Relaxed structures from a DFT study of the Σ21 (4-21)[11-2] symmetric tilt grain boundary in fcc Cu

They can include metastable forms and reference structures, such as a clean host or a free molecule. Learned potentials proposed many of the starting structures, and made any amorphous part.

One form of the boundary (Cu60), relaxed in r2SCAN:
60
Lattice="4.3793 0 0 0 6.6894 0 0 0 23.893" pbc="T T T"
Cu 4.368 2.86 0.359
Cu 0.718 0.508 0.69
Cu 1.489 4.756 1.165
Cu 2.165 2.383 1.543
Cu 2.915 0.043 1.813
Cu 3.69 4.243 2.33
Cu 4.342 1.925 2.783
Cu 0.718 6.272 2.96
Cu 1.478 3.741 3.552
Cu 2.179 1.429 3.917
Cu 2.9 5.743 4
Cu 4.357 0.991 5.147
Cu 3.516 3.373 5.147
Cu 0.699 5.336 5.147
Cu 2.9 5.743 6.293
Cu 2.179 1.429 6.377
Cu 1.478 3.741 6.741
Cu 0.718 6.272 7.333
Cu 4.342 1.925 7.51
Cu 3.69 4.243 7.963
Cu 2.915 0.043 8.48
Cu 2.165 2.383 8.75
Cu 1.489 4.756 9.128
Cu 0.718 0.508 9.603
Cu 4.368 2.86 9.934
Cu 3.672 5.237 10.313
Cu 2.905 0.976 10.773
Cu 2.19 3.345 11.12
Cu 1.474 5.714 11.467
Cu 0.708 1.453 11.926
Cu 0.011 3.829 12.305
Cu 3.661 6.182 12.637
Cu 2.89 1.934 13.112
Cu 2.214 4.306 13.49
Cu 1.464 6.646 13.759
Cu 0.689 2.447 14.276
Cu 0.037 4.765 14.729
Cu 3.662 0.418 14.907
Cu 2.901 2.949 15.499
Cu 1.479 0.947 15.946
Cu 2.2 5.26 15.863
Cu 3.68 1.354 17.093
Cu 0.863 3.316 17.093
Cu 0.022 5.698 17.093
Cu 1.479 0.947 18.24
Cu 2.2 5.26 18.323
Cu 2.901 2.949 18.687
Cu 3.662 0.418 19.279
Cu 0.037 4.765 19.457
Cu 0.689 2.447 19.91
Cu 1.464 6.646 20.427
Cu 2.214 4.306 20.696
Cu 2.89 1.934 21.074
Cu 3.661 6.182 21.549
Cu 0.011 3.829 21.881
Cu 0.708 1.453 22.26
Cu 1.474 5.714 22.719
Cu 2.19 3.345 23.066
Cu 2.905 0.976 23.413
Cu 3.672 5.237 23.873

One form of the boundary (Cu60), relaxed in r2SCAN:
60
Lattice="4.3793 0 0 0 6.6894 0 0 0 23.8923" pbc="T T T"
Cu 2.908 3.853 0.016
Cu 3.679 1.411 0.491
Cu 4.355 5.728 0.869
Cu 0.726 3.388 1.138
Cu 1.5 0.898 1.655
Cu 2.152 5.269 2.108
Cu 2.907 2.927 2.286
Cu 3.668 0.396 2.878
Cu 4.369 4.774 3.242
Cu 0.711 2.398 3.325
Cu 1.326 0.029 4.472
Cu 2.889 1.991 4.472
Cu 2.167 4.336 4.472
Cu 0.711 2.398 5.619
Cu 4.369 4.774 5.702
Cu 3.668 0.396 6.066
Cu 2.907 2.927 6.658
Cu 2.152 5.269 6.836
Cu 1.5 0.898 7.288
Cu 0.726 3.388 7.805
Cu 4.355 5.728 8.075
Cu 3.679 1.411 8.453
Cu 2.908 3.853 8.928
Cu 2.178 6.205 9.26
Cu 1.482 1.892 9.638
Cu 0.715 4.32 10.098
Cu 0 0 10.445
Cu 3.664 2.369 10.792
Cu 2.897 4.797 11.251
Cu 2.201 0.484 11.63
Cu 1.472 2.837 11.962
Cu 0.7 5.279 12.437
Cu 0.025 0.961 12.815
Cu 3.654 3.301 13.084
Cu 2.879 5.792 13.601
Cu 2.227 1.42 14.054
Cu 1.472 3.762 14.232
Cu 0.712 6.294 14.824
Cu 0.01 1.916 15.188
Cu 3.669 4.291 15.271
Cu 2.212 2.354 16.418
Cu 1.49 4.698 16.418
Cu 3.053 6.661 16.418
Cu 0.01 1.916 17.648
Cu 3.669 4.291 17.565
Cu 0.712 6.294 18.012
Cu 1.472 3.762 18.604
Cu 2.227 1.42 18.782
Cu 2.879 5.792 19.235
Cu 3.654 3.301 19.752
Cu 0.025 0.961 20.021
Cu 0.7 5.279 20.399
Cu 1.472 2.837 20.874
Cu 2.201 0.484 21.206
Cu 2.897 4.797 21.585
Cu 3.664 2.369 22.044
Cu 0 0 22.391
Cu 0.715 4.32 22.738
Cu 1.482 1.892 23.198
Cu 2.178 6.205 23.576

One form of the boundary (Cu126), relaxed in r2SCAN:
126
Lattice="4.3793 6.6894 0 -4.3793 6.6894 0 0 0 25.1181" pbc="T T T"
Cu -0.364 5.518 0.001
Cu 0.35 3.078 0.441
Cu 0.332 9.79 0.41
Cu -3.281 7.384 0.797
Cu 1.099 7.389 0.777
Cu 1.832 5.026 1.127
Cu -2.556 5.03 1.153
Cu -1.838 9.314 1.585
Cu 2.539 9.307 1.588
Cu -1.097 6.93 1.982
Cu 3.285 6.927 1.959
Cu -0.358 4.544 2.343
Cu -0.362 11.243 2.325
Cu 0.358 8.835 2.745
Cu 0.362 2.136 2.764
Cu 1.097 6.449 3.106
Cu -3.285 6.452 3.129
Cu -2.539 4.072 3.5
Cu 1.838 4.065 3.503
Cu 2.556 8.349 3.935
Cu -1.832 8.353 3.961
Cu -1.099 5.99 4.311
Cu 3.281 5.994 4.291
Cu -0.35 10.301 4.648
Cu -0.332 3.588 4.678
Cu 0.364 1.17 5.129
Cu 0.364 7.861 5.087
Cu -3.273 5.532 5.449
Cu 1.106 5.52 5.427
Cu 1.867 9.789 5.811
Cu 1.852 3.084 5.874
Cu -1.843 7.427 6.444
Cu 2.52 7.418 6.374
Cu -1.086 5.045 6.61
Cu 3.292 5.077 6.604
Cu -0.278 9.356 6.89
Cu -0.4 2.589 6.971
Cu 0.4 6.9 7.508
Cu -4.044 6.932 7.558
Cu 1.105 4.542 7.653
Cu 1.111 11.191 7.655
Cu 1.121 2.301 8.824
Cu -1.063 3.938 8.824
Cu -1.93 6.217 8.824
Cu 2.544 6.449 8.824
Cu -1.025 8.329 8.824
Cu 1.532 8.843 8.824
Cu -1.098 10.74 8.824
Cu 1.105 4.542 9.994
Cu 1.111 11.191 9.992
Cu -4.044 6.932 10.089
Cu 0.4 6.9 10.139
Cu -0.4 2.589 10.676
Cu -0.278 9.356 10.757
Cu -1.086 5.045 11.037
Cu 3.292 5.077 11.044
Cu -1.843 7.427 11.203
Cu 2.52 7.418 11.273
Cu 1.852 3.084 11.773
Cu 1.867 9.789 11.836
Cu -3.273 5.532 12.198
Cu 1.106 5.52 12.221
Cu 0.364 1.17 12.518
Cu 0.364 7.861 12.56
Cu -0.332 3.588 12.969
Cu -0.35 10.301 13
Cu -1.099 5.99 13.336
Cu 3.281 5.994 13.357
Cu 2.556 8.349 13.712
Cu -1.832 8.353 13.686
Cu -2.539 4.072 14.147
Cu 1.838 4.065 14.144
Cu 1.097 6.449 14.541
Cu -3.285 6.452 14.518
Cu 0.362 2.136 14.884
Cu 0.358 8.835 14.902
Cu -0.358 4.544 15.304
Cu -0.362 11.243 15.323
Cu -1.097 6.93 15.666
Cu 3.285 6.927 15.688
Cu -1.838 9.314 16.062
Cu 2.539 9.307 16.06
Cu -2.556 5.03 16.494
Cu 1.832 5.026 16.52
Cu -3.281 7.384 16.85
Cu 1.099 7.389 16.87
Cu 0.35 3.078 17.207
Cu 0.332 9.79 17.237
Cu -0.364 5.518 17.647
Cu -0.364 12.209 17.688
Cu 3.273 7.847 18.008
Cu -1.106 7.859 17.986
Cu -1.867 3.59 18.37
Cu -1.852 10.295 18.433
Cu -2.52 5.961 18.933
Cu 1.843 5.952 19.003
Cu -3.292 8.302 19.163
Cu 1.086 8.333 19.169
Cu 0.278 4.023 19.449
Cu 0.4 10.79 19.53
Cu 4.044 6.447 20.117
Cu -0.4 6.479 20.067
Cu -1.111 2.188 20.214
Cu -1.105 8.836 20.212
Cu 1.098 2.639 21.383
Cu -1.532 4.536 21.383
Cu 1.025 5.049 21.383
Cu -2.544 6.93 21.383
Cu 1.93 7.162 21.383
Cu 1.063 9.441 21.383
Cu -1.121 11.078 21.383
Cu -1.111 2.188 22.551
Cu 4.044 6.447 22.648
Cu -1.105 8.836 22.554
Cu -0.4 6.479 22.699
Cu 0.4 10.79 23.235
Cu 0.278 4.023 23.316
Cu -3.292 8.302 23.603
Cu 1.086 8.333 23.596
Cu -2.52 5.961 23.832
Cu 1.843 5.952 23.762
Cu -1.852 10.295 24.332
Cu -1.867 3.59 24.395
Cu 3.273 7.847 24.757
Cu -1.106 7.859 24.78
Cu -0.364 12.209 25.077

One form of the boundary (Cu62), relaxed in r2SCAN:
62
Lattice="4.3793 0 0 0 6.6894 0 0 0 24.6341" pbc="T T T"
Cu 1.82 5.965 0.016
Cu 2.561 3.596 0.375
Cu 3.279 1.19 0.766
Cu 4.013 5.487 1.182
Cu 0.387 3.124 1.528
Cu 1.071 0.708 1.945
Cu 1.83 5.035 2.378
Cu 2.607 2.631 2.691
Cu 3.227 0.249 3.104
Cu 4.054 4.539 3.55
Cu 0.439 2.167 3.817
Cu 0.906 6.544 4.429
Cu 1.88 3.995 4.616
Cu 2.771 1.685 5.079
Cu 3.006 5.91 5.344
Cu 0.816 2.565 6.183
Cu 0.581 5.03 6.448
Cu 4.07 0.651 6.911
Cu 3.095 3.199 7.098
Cu 2.629 5.511 7.71
Cu 1.864 1.194 7.976
Cu 1.038 3.593 8.423
Cu 0.417 5.976 8.835
Cu 4.019 1.691 9.149
Cu 3.261 4.053 9.582
Cu 2.577 6.468 9.998
Cu 1.824 2.142 10.345
Cu 1.089 4.535 10.761
Cu 0.371 0.251 11.152
Cu 4.01 2.621 11.511
Cu 3.284 5.017 11.922
Cu 2.559 0.724 12.333
Cu 1.819 3.093 12.692
Cu 1.101 5.499 13.083
Cu 0.366 1.202 13.499
Cu 3.992 3.566 13.845
Cu 3.308 5.981 14.262
Cu 2.549 1.654 14.695
Cu 1.773 4.058 15.008
Cu 1.152 6.441 15.421
Cu 0.325 2.151 15.867
Cu 3.94 4.523 16.134
Cu 3.473 0.145 16.746
Cu 2.499 2.694 16.933
Cu 1.609 5.004 17.396
Cu 1.373 0.78 17.661
Cu 3.563 4.125 18.5
Cu 3.798 1.66 18.765
Cu 0.31 6.039 19.228
Cu 1.284 3.49 19.415
Cu 1.751 1.178 20.027
Cu 2.515 5.495 20.294
Cu 3.341 3.096 20.74
Cu 3.962 0.714 21.152
Cu 0.36 4.999 21.466
Cu 1.118 2.637 21.899
Cu 1.802 0.221 22.315
Cu 2.556 4.547 22.662
Cu 3.29 2.155 23.078
Cu 4.008 6.438 23.469
Cu 0.37 4.069 23.828
Cu 1.095 1.672 24.239

One form of the boundary (Cu64), relaxed in r2SCAN:
64
Lattice="4.3793 0 0 0 6.6894 0 0 0 25.4618" pbc="T T T"
Cu 0.012 0.496 0.312
Cu 0.786 4.78 0.637
Cu 1.411 2.398 1.049
Cu 2.236 0.003 1.491
Cu 3.002 4.317 1.765
Cu 3.473 2.002 2.371
Cu 0.063 6.15 2.56
Cu 0.958 3.838 3.028
Cu 1.194 1.373 3.294
Cu 3.384 4.718 4.131
Cu 3.147 0.493 4.398
Cu 2.253 2.805 4.865
Cu 1.283 5.346 5.055
Cu 0.812 0.973 5.66
Cu 0.046 3.348 5.935
Cu 3.601 5.743 6.376
Cu 2.976 1.435 6.788
Cu 2.202 3.84 7.113
Cu 1.442 6.202 7.537
Cu 0.753 1.929 7.949
Cu 0.003 4.296 8.312
Cu 3.649 6.684 8.718
Cu 2.924 2.396 9.108
Cu 2.189 4.778 9.483
Cu 1.46 0.475 9.876
Cu 0.729 2.87 10.28
Cu 0.001 5.256 10.674
Cu 3.645 0.949 11.048
Cu 2.92 3.35 11.439
Cu 2.187 5.738 11.845
Cu 1.437 1.415 12.207
Cu 0.747 3.833 12.62
Cu 4.367 6.194 13.043
Cu 3.593 1.91 13.368
Cu 2.968 4.291 13.78
Cu 2.144 6.686 14.222
Cu 1.378 2.372 14.496
Cu 0.907 4.688 15.101
Cu 4.316 0.539 15.291
Cu 3.421 2.852 15.759
Cu 3.185 5.316 16.025
Cu 0.996 1.972 16.862
Cu 1.232 6.196 17.128
Cu 2.127 3.884 17.596
Cu 3.096 1.343 17.786
Cu 3.567 5.717 18.391
Cu 4.333 3.341 18.665
Cu 0.779 0.947 19.107
Cu 1.403 5.255 19.519
Cu 2.177 2.849 19.844
Cu 2.937 0.488 20.267
Cu 3.627 4.76 20.68
Cu 4.377 2.393 21.042
Cu 0.73 0.006 21.449
Cu 1.456 4.294 21.839
Cu 2.191 1.911 22.213
Cu 2.919 6.215 22.607
Cu 3.65 3.82 23.011
Cu 4.378 1.434 23.405
Cu 0.734 5.741 23.779
Cu 1.46 3.339 24.17
Cu 2.192 0.951 24.576
Cu 2.942 5.274 24.938
Cu 3.632 2.857 25.351

The cleaved cell (Cu60), relaxed in r2SCAN:
60
Lattice="4.3793 0 0 0 6.6894 0 0 0 36.893" pbc="T T F"
Cu 0.699 5.284 6.964
Cu 4.369 0.956 7.322
Cu 3.661 3.355 7.638
Cu 2.903 5.744 7.961
Cu 2.188 1.448 8.341
Cu 1.48 3.802 8.721
Cu 0.749 6.227 9.172
Cu 0.003 1.937 9.551
Cu 3.646 4.318 9.937
Cu 2.918 0.016 10.335
Cu 2.186 2.4 10.718
Cu 1.456 4.779 11.086
Cu 0.72 0.49 11.495
Cu 4.376 2.875 11.892
Cu 3.648 5.256 12.266
Cu 2.906 0.971 12.679
Cu 2.194 3.357 13.068
Cu 1.462 5.728 13.412
Cu 0.712 1.453 13.846
Cu 0.014 3.839 14.25
Cu 3.654 6.197 14.577
Cu 2.897 1.94 15.036
Cu 2.22 4.316 15.435
Cu 1.463 6.659 15.7
Cu 0.697 2.454 16.21
Cu 0.039 4.776 16.668
Cu 3.662 0.433 16.846
Cu 2.91 2.954 17.436
Cu 2.201 5.269 17.805
Cu 1.479 0.955 17.888
Cu 3.681 1.358 19.036
Cu 0.871 3.32 19.036
Cu 0.024 5.703 19.031
Cu 1.48 0.954 20.18
Cu 2.202 5.264 20.265
Cu 2.907 2.948 20.637
Cu 3.661 0.421 21.222
Cu 0.038 4.767 21.396
Cu 0.695 2.446 21.862
Cu 1.46 6.652 22.367
Cu 2.214 4.308 22.637
Cu 2.893 1.928 23.033
Cu 3.652 6.187 23.495
Cu 0.009 3.833 23.819
Cu 0.707 1.445 24.218
Cu 1.458 5.718 24.648
Cu 2.188 3.344 24.999
Cu 2.903 0.96 25.393
Cu 3.644 5.242 25.814
Cu 4.374 2.869 26.175
Cu 0.723 0.484 26.562
Cu 1.453 4.78 26.965
Cu 2.19 2.401 27.341
Cu 2.934 0.002 27.72
Cu 3.665 4.265 28.177
Cu 4.373 1.913 28.553
Cu 0.706 6.208 28.932
Cu 1.466 3.816 29.259
Cu 2.173 1.419 29.57
Cu 2.881 5.747 29.929

The cleaved cell (Cu60), relaxed in r2SCAN:
60
Lattice="4.3793 0 0 0 6.6894 0 0 0 36.893" pbc="T T F"
Cu 2.192 0.447 6.792
Cu 0.71 5.295 7.47
Cu 0.004 0.959 7.804
Cu 3.664 3.326 8.169
Cu 2.933 5.693 8.539
Cu 2.204 1.461 8.942
Cu 1.463 3.799 9.276
Cu 0.747 6.207 9.748
Cu 0.014 1.909 10.113
Cu 3.647 4.291 10.478
Cu 2.926 6.686 10.895
Cu 2.193 2.384 11.282
Cu 1.467 4.755 11.652
Cu 0.732 0.474 12.066
Cu 0.004 2.863 12.452
Cu 3.659 5.235 12.817
Cu 2.919 0.952 13.24
Cu 2.206 3.336 13.634
Cu 1.473 5.709 13.971
Cu 0.723 1.438 14.407
Cu 0.024 3.822 14.814
Cu 3.664 6.175 15.134
Cu 2.908 1.919 15.6
Cu 2.228 4.298 15.998
Cu 1.472 6.641 16.258
Cu 0.708 2.434 16.773
Cu 0.05 4.755 17.231
Cu 3.673 0.409 17.407
Cu 2.921 2.932 17.995
Cu 1.491 0.933 18.449
Cu 2.212 5.249 18.364
Cu 3.694 1.336 19.596
Cu 0.885 3.296 19.587
Cu 0.033 5.678 19.596
Cu 1.492 0.919 20.744
Cu 2.213 5.231 20.824
Cu 2.914 2.916 21.203
Cu 3.673 0.389 21.781
Cu 0.051 4.736 21.959
Cu 0.705 2.414 22.423
Cu 1.472 6.617 22.932
Cu 2.228 4.276 23.199
Cu 2.906 1.895 23.598
Cu 3.664 6.158 24.056
Cu 0.024 3.804 24.378
Cu 0.723 1.413 24.778
Cu 1.47 5.686 25.218
Cu 2.207 3.316 25.561
Cu 2.921 0.925 25.964
Cu 3.658 5.218 26.376
Cu 0.019 2.843 26.73
Cu 0.735 0.46 27.125
Cu 1.476 4.755 27.532
Cu 2.227 2.363 27.89
Cu 2.952 6.632 28.342
Cu 3.661 4.27 28.744
Cu 4.377 1.878 29.107
Cu 0.753 6.179 29.431
Cu 1.461 3.775 29.755
Cu 2.176 1.417 30.101
